Relaxed structures from a DFT study of ZrI adsorbed on Si-terminated ZrSi2(021) (axes c < a < b)

They can include metastable forms and reference structures, such as a clean host or a free molecule. Learned potentials proposed many of the starting structures, and made any amorphous part.

A slab (ISi36Zr19), relaxed in rev-vdW-DF2 with the first 30 atoms held:
56
Lattice="9.9472 0 0 -3.7619 9.2084 0 0 0 25" pbc="T T F"
Si 2.498 0.55 6
Si 4.559 3.619 6
Si 6.621 6.689 6
Si 7.399 1.712 6.352
Si -0.487 4.781 6.352
Si 1.575 7.851 6.352
Zr 9.669 0.187 7.045
Zr 1.783 3.256 7.045
Zr 3.845 6.326 7.045
Zr 4.782 1.242 7.301
Zr 6.844 4.311 7.301
Zr -1.041 7.381 7.301
Si -0.833 2.787 7.994
Si 1.229 5.856 7.994
Si 3.291 8.926 7.994
Si 2.007 0.879 8.345
Si 4.068 3.949 8.345
Si 6.13 7.018 8.345
Si 5.917 2.707 9.291
Si -1.969 5.777 9.291
Si 0.093 8.846 9.291
Si 8.756 0.8 9.642
Si 0.871 3.869 9.642
Si 2.932 6.939 9.642
Zr 3.141 2.345 10.335
Zr 5.202 5.414 10.335
Zr -2.683 8.484 10.335
Zr 6.14 0.33 10.591
Zr 8.202 3.4 10.591
Zr 0.316 6.469 10.591
Si 0.519 1.875 11.263
Si 2.571 4.955 11.283
Si 4.646 8.018 11.263
Si 5.41 3.047 11.675
Si -2.501 6.128 11.676
Si -0.433 9.206 11.676
Si 7.251 1.811 12.585
Si -0.668 4.939 12.593
Si 1.36 7.959 12.593
Si -3.595 9.096 12.941
Si 2.299 2.958 12.997
Si 4.317 5.962 12.998
Zr 4.6 1.391 13.675
Zr 6.637 4.424 13.675
Zr -1.306 7.559 13.681
Zr -0.364 2.584 13.772
Zr 3.656 8.568 13.772
Zr 1.671 5.559 13.859
Si 1.937 1.044 14.562
Si 3.895 4.065 14.566
Si 5.951 7.02 14.562
Si -0.86 5.052 14.941
Si 1.183 8.094 14.941
Si 7.163 1.87 14.97
Zr 9.675 0.182 15.722
I 8.893 0.709 18.29

A slab (ISi36Zr19), relaxed in rev-vdW-DF2 with the first 30 atoms held:
56
Lattice="9.9472 0 0 -3.7619 9.2084 0 0 0 25" pbc="T T F"
Si 2.498 0.55 6
Si 4.559 3.619 6
Si 6.621 6.689 6
Si 7.399 1.712 6.352
Si -0.487 4.781 6.352
Si 1.575 7.851 6.352
Zr 9.669 0.187 7.045
Zr 1.783 3.256 7.045
Zr 3.845 6.326 7.045
Zr 4.782 1.242 7.301
Zr 6.844 4.311 7.301
Zr -1.041 7.381 7.301
Si -0.833 2.787 7.994
Si 1.229 5.856 7.994
Si 3.291 8.926 7.994
Si 2.007 0.879 8.345
Si 4.068 3.949 8.345
Si 6.13 7.018 8.345
Si 5.917 2.707 9.291
Si -1.969 5.777 9.291
Si 0.093 8.846 9.291
Si 8.756 0.8 9.642
Si 0.871 3.869 9.642
Si 2.932 6.939 9.642
Zr 3.141 2.345 10.335
Zr 5.202 5.414 10.335
Zr -2.683 8.484 10.335
Zr 6.14 0.33 10.591
Zr 8.202 3.4 10.591
Zr 0.316 6.469 10.591
Si 0.522 1.88 11.263
Si 2.581 4.945 11.263
Si 4.633 8.024 11.283
Si 5.39 3.067 11.676
Si -2.475 6.117 11.675
Si -0.439 9.198 11.676
Si 7.184 1.82 12.593
Si -0.634 4.88 12.585
Si 1.394 8.009 12.594
Si 2.228 2.958 12.941
Si 4.361 6.027 12.998
Si -3.569 9.031 12.998
Zr 4.517 1.421 13.681
Zr 6.662 4.461 13.676
Zr -1.249 7.493 13.676
Zr -0.467 2.429 13.772
Zr 1.698 5.653 13.772
Zr 3.733 8.629 13.859
Si 1.828 0.882 14.562
Si 3.998 4.113 14.562
Si 5.956 7.135 14.567
Si 7.006 1.955 14.941
Si 1.201 8.122 14.941
Si -0.722 4.939 14.97
Zr 1.79 3.251 15.723
I 1.02 3.766 18.296

A slab (ISi36Zr19), relaxed in rev-vdW-DF2 with the first 30 atoms held:
56
Lattice="9.9472 0 0 -3.7619 9.2084 0 0 0 25" pbc="T T F"
Si 2.498 0.55 6
Si 4.559 3.619 6
Si 6.621 6.689 6
Si 7.399 1.712 6.352
Si -0.487 4.781 6.352
Si 1.575 7.851 6.352
Zr 9.669 0.187 7.045
Zr 1.783 3.256 7.045
Zr 3.845 6.326 7.045
Zr 4.782 1.242 7.301
Zr 6.844 4.311 7.301
Zr -1.041 7.381 7.301
Si -0.833 2.787 7.994
Si 1.229 5.856 7.994
Si 3.291 8.926 7.994
Si 2.007 0.879 8.345
Si 4.068 3.949 8.345
Si 6.13 7.018 8.345
Si 5.917 2.707 9.291
Si -1.969 5.777 9.291
Si 0.093 8.846 9.291
Si 8.756 0.8 9.642
Si 0.871 3.869 9.642
Si 2.932 6.939 9.642
Zr 3.141 2.345 10.335
Zr 5.202 5.414 10.335
Zr -2.683 8.484 10.335
Zr 6.14 0.33 10.591
Zr 8.202 3.4 10.591
Zr 0.316 6.469 10.591
Si 0.52 1.876 11.264
Si 2.584 4.948 11.264
Si 4.629 8.027 11.267
Si 3.325 0.015 11.705
Si 5.367 3.055 11.706
Si -2.464 6.109 11.66
Si 7.177 1.821 12.602
Si -0.617 4.869 12.597
Si 1.39 8.014 12.602
Si 2.229 2.957 12.917
Si 4.355 6.061 12.94
Si -3.602 9.023 12.94
Zr 6.673 4.47 13.655
Zr -1.252 7.48 13.656
Zr 4.515 1.421 13.827
Zr -0.45 2.427 13.774
Zr 1.707 5.638 13.774
Zr 3.723 8.635 13.861
Si 1.728 0.761 14.544
Si 4.074 4.251 14.543
Si 5.956 7.135 14.54
Si 7.031 1.971 14.953
Si -0.735 4.948 14.975
Si 1.197 8.093 14.953
Zr 2.042 3.083 15.614
I 4.109 1.688 17.028
